Relaxed structures from a DFT study of GeCl2 adsorbed on hydroxylated α-Al2O3(0001), with 15.3 bridging OH per nm²

They can include metastable forms and reference structures, such as a clean host or a free molecule. Learned potentials proposed many of the starting structures, and made any amorphous part.

The free adsorbate (2 Cl and 1 Ge atoms), relaxed in r2SCAN+rVV10:
3
pbc="F F F"
Ge -0.85 0.33 0.2
Cl 0.388 0.631 -1.571
Cl 0.462 -0.961 1.371

A slab (49 Al, 2 Cl, 1 Ge, 21 H and 84 O atoms), relaxed in r2SCAN+rVV10 with the first 35 atoms held:
157
Lattice="12.5758 0 0 -6.2879 10.891 0 0 0 28" pbc="T T F"
Al 0.001 0 5
Al 8.085 1.556 5
Al 3.594 3.112 5
Al -0.897 4.668 5
Al 7.187 6.224 5
Al 2.696 7.78 5
Al -1.796 9.335 5
O 11.002 0.59 5.137
O 1.299 1.069 5.137
O 3.871 1.453 5.137
O 6.511 2.146 5.137
O 9.383 2.625 5.137
O -0.621 3.009 5.137
O 2.019 3.702 5.137
O 4.892 4.181 5.137
O 7.464 4.565 5.137
O -2.472 5.258 5.137
O 0.401 5.737 5.137
O 2.972 6.121 5.137
O 5.612 6.814 5.137
O -4.091 7.293 5.137
O -1.519 7.677 5.137
O 1.121 8.369 5.137
O 3.994 8.848 5.137
O 6.565 9.233 5.137
O -3.37 9.925 5.137
O -0.498 10.404 5.137
O 2.074 10.789 5.137
Al 5.391 1.038 6.002
Al 0.899 2.594 6.002
Al 8.984 4.149 6.002
Al 4.492 5.705 6.002
Al 0.001 7.261 6.002
Al -4.49 8.817 6.002
Al 3.594 10.373 6.002
Al 2.694 0.521 6.279
Al 10.78 2.075 6.28
Al 6.289 3.631 6.281
Al 1.798 5.188 6.279
Al -2.694 6.74 6.281
Al 5.39 8.298 6.283
Al 0.902 9.854 6.28
O 4.273 0.063 7.281
O 6.787 0.554 7.278
O 9.6 0.93 7.278
O -0.218 1.624 7.275
O 2.298 2.115 7.273
O 5.105 2.486 7.277
O 7.87 3.174 7.279
O 10.381 3.672 7.275
O 0.611 4.048 7.275
O 3.38 4.734 7.274
O 5.892 5.226 7.277
O 8.699 5.603 7.279
O -1.116 6.293 7.281
O 1.399 6.782 7.276
O 4.211 7.155 7.278
O 6.973 7.845 7.283
O -3.094 8.345 7.289
O -0.283 8.713 7.28
O 2.482 9.398 7.278
O 4.998 9.892 7.279
O -4.771 10.267 7.288
Al 3.592 3.115 8.147
Al -1.789 9.339 8.139
Al 12.572 0.004 8.155
Al 8.09 1.549 8.154
Al -0.901 4.668 8.152
Al 7.186 6.221 8.151
Al 2.7 7.776 8.153
Al 5.394 1.041 8.607
Al 0.89 2.61 8.605
Al 8.979 4.138 8.611
Al 4.489 5.702 8.613
Al 0.005 7.26 8.611
Al -4.493 8.82 8.614
Al 3.595 10.367 8.617
O 1.098 0.97 9.442
O 2.209 3.602 9.442
O 8.361 0.113 9.46
O 11.194 0.466 9.469
O 3.872 1.661 9.461
O 6.703 2.028 9.455
O 9.204 2.511 9.464
O -0.625 3.238 9.46
O 4.71 4.065 9.457
O 7.459 4.778 9.46
O -2.292 5.144 9.46
O 0.209 5.634 9.466
O 2.972 6.344 9.459
O 5.798 6.694 9.471
O 8.293 7.19 9.475
O -1.536 7.902 9.458
O 1.31 8.258 9.457
O 3.82 8.739 9.468
O 6.579 9.444 9.483
O -3.18 9.836 9.514
O -0.693 10.301 9.475
Al 2.656 0.576 10.352
Al 10.79 2.067 10.391
Al 6.292 3.599 10.398
Al 1.799 5.187 10.391
Al -2.705 6.729 10.364
Al 5.399 8.289 10.404
Al 0.916 9.843 10.404
Al 0 0.011 10.738
Al 8.074 1.557 10.728
Al 3.583 3.147 10.719
Al -0.923 4.695 10.727
Al 7.144 6.19 10.722
Al 2.682 7.797 10.724
Al -1.776 9.337 10.693
O 2.422 2.025 11.517
O 5.115 2.627 11.543
O 8.71 5.786 11.549
O -0.269 8.852 11.547
O 6.917 0.442 11.568
O 9.618 1.087 11.561
O -0.411 1.543 11.607
H 0.34 2.159 11.632
O 7.671 3.079 11.62
O -2.048 3.56 11.608
H 8.435 3.678 11.64
O 0.616 4.224 11.567
O 3.167 4.655 11.617
O 6.022 5.069 11.598
O -1.347 6.237 11.61
O 1.543 6.672 11.592
H -0.59 6.849 11.642
O 4.22 7.32 11.569
O -2.983 8.29 11.624
O 2.277 9.314 11.617
O 5.187 9.764 11.624
O -4.707 10.553 11.618
H 4.944 0.617 11.687
H 3.914 5.275 11.661
O 6.74 7.683 11.671
H -4.373 9.652 11.68
H 3.009 9.949 11.666
H 7.591 8.119 11.78
O -2.106 10.881 11.761
H -1.675 3.275 12.446
H -2.618 7.942 12.445
H 7.081 0.218 12.491
H 9.774 1.289 12.483
H 2.55 1.887 12.462
H 5.213 2.772 12.487
H 0.806 4.433 12.481
H 6.34 4.795 12.461
H 8.925 5.863 12.477
H 1.878 6.42 12.456
H 4.377 7.558 12.482
H -0.1 9.072 12.472
H 5.541 9.525 12.484
Ge -2.566 10.547 13.731
Cl 3.708 1.852 14.362
Cl -0.367 10.182 14.388

A slab (49 Al, 2 Cl, 1 Ge, 21 H and 84 O atoms), relaxed in r2SCAN+rVV10 with the first 35 atoms held:
157
Lattice="12.5758 0 0 -6.2879 10.891 0 0 0 28" pbc="T T F"
Al 0.001 0 5
Al 8.085 1.556 5
Al 3.594 3.112 5
Al -0.897 4.668 5
Al 7.187 6.224 5
Al 2.696 7.78 5
Al -1.796 9.335 5
O 11.002 0.59 5.137
O 1.299 1.069 5.137
O 3.871 1.453 5.137
O 6.511 2.146 5.137
O 9.383 2.625 5.137
O -0.621 3.009 5.137
O 2.019 3.702 5.137
O 4.892 4.181 5.137
O 7.464 4.565 5.137
O -2.472 5.258 5.137
O 0.401 5.737 5.137
O 2.972 6.121 5.137
O 5.612 6.814 5.137
O -4.091 7.293 5.137
O -1.519 7.677 5.137
O 1.121 8.369 5.137
O 3.994 8.848 5.137
O 6.565 9.233 5.137
O -3.37 9.925 5.137
O -0.498 10.404 5.137
O 2.074 10.789 5.137
Al 5.391 1.038 6.002
Al 0.899 2.594 6.002
Al 8.984 4.149 6.002
Al 4.492 5.705 6.002
Al 0.001 7.261 6.002
Al -4.49 8.817 6.002
Al 3.594 10.373 6.002
Al 2.698 0.519 6.28
Al 10.78 2.076 6.28
Al 6.287 3.631 6.28
Al 1.798 5.188 6.283
Al -2.694 6.743 6.279
Al 5.39 8.297 6.283
Al 0.899 9.853 6.282
O 4.278 0.064 7.278
O 6.791 0.558 7.275
O 9.603 0.933 7.288
O -0.219 1.618 7.285
O 2.294 2.111 7.28
O 5.105 2.488 7.277
O 7.867 3.178 7.276
O 10.383 3.669 7.276
O 0.611 4.04 7.28
O 3.377 4.733 7.279
O 5.889 5.227 7.276
O 8.697 5.601 7.276
O -1.113 6.289 7.275
O 1.4 6.782 7.279
O 4.208 7.159 7.279
O 6.97 7.846 7.279
O -3.092 8.337 7.275
O -0.281 8.711 7.277
O 2.481 9.403 7.283
O 4.991 9.903 7.289
O -4.772 10.27 7.279
Al 0.011 0 8.144
Al 8.08 1.556 8.143
Al -0.9 4.67 8.147
Al 3.594 3.11 8.155
Al 7.184 6.222 8.151
Al 2.696 7.778 8.155
Al -1.792 9.331 8.152
Al 5.382 1.034 8.613
Al 0.899 2.596 8.613
Al 8.975 4.16 8.604
Al 4.486 5.702 8.613
Al 0.001 7.259 8.614
Al -4.485 8.812 8.61
Al 3.593 10.377 8.62
O 9.182 2.524 9.45
O 6.556 9.452 9.449
O 8.365 0.123 9.471
O 11.188 0.495 9.528
O 1.098 0.965 9.482
O 3.864 1.673 9.46
O 6.69 2.031 9.461
O -0.625 3.206 9.475
O 2.205 3.591 9.459
O 4.705 4.072 9.463
O 7.458 4.787 9.461
O -2.283 5.145 9.45
O 0.217 5.621 9.459
O 2.972 6.346 9.465
O 5.796 6.699 9.463
O 8.3 7.183 9.463
O -1.518 7.896 9.46
O 1.309 8.257 9.469
O 3.811 8.749 9.472
O -3.179 9.81 9.454
O -0.677 10.295 9.462
Al 2.711 0.51 10.398
Al 10.733 2.103 10.364
Al 6.282 3.628 10.392
Al 1.803 5.181 10.401
Al -2.688 6.736 10.389
Al 5.389 8.286 10.381
Al 0.9 9.847 10.396
Al 8.047 1.57 10.708
Al 3.568 3.125 10.729
Al -0.907 4.688 10.716
Al 7.168 6.238 10.724
Al 2.673 7.795 10.732
Al -1.814 9.351 10.723
Al -6.274 10.869 10.705
O 0.628 4.202 11.549
O -4.742 10.404 11.535
O 6.94 0.443 11.609
O 9.606 1.142 11.6
O 2.418 2.001 11.574
O 5.112 2.65 11.561
O 7.663 3.094 11.617
O -2.043 3.549 11.56
H 8.402 3.726 11.625
O 3.174 4.648 11.624
O 6.035 5.112 11.603
O 8.709 5.758 11.562
O -1.323 6.199 11.618
O 1.542 6.665 11.602
O 4.22 7.332 11.566
O 6.767 7.766 11.616
O -2.945 8.217 11.596
H 7.527 8.373 11.638
O -0.274 8.875 11.566
O 2.272 9.317 11.632
O 5.172 9.786 11.636
O -2.216 10.871 11.615
H 4.815 0.604 11.662
H 0.465 2.138 11.708
H 3.931 5.256 11.654
H -0.571 6.813 11.661
H 3.024 9.927 11.687
O -0.303 1.518 11.793
H 5.586 9.417 12.422
H 7.309 0.169 12.452
H 9.585 1.563 12.463
H 2.623 1.763 12.485
H 5.266 2.858 12.482
H -1.797 3.466 12.491
H 0.736 4.349 12.491
H 6.391 4.84 12.452
H 8.888 5.986 12.475
H 1.869 6.381 12.458
H 4.383 7.55 12.484
H -2.597 7.96 12.453
H -0.113 9.109 12.48
H -4.55 10.593 12.461
Ge 11.898 1.123 13.751
Cl 1.499 0.79 14.405
Cl -0.747 3.331 14.394
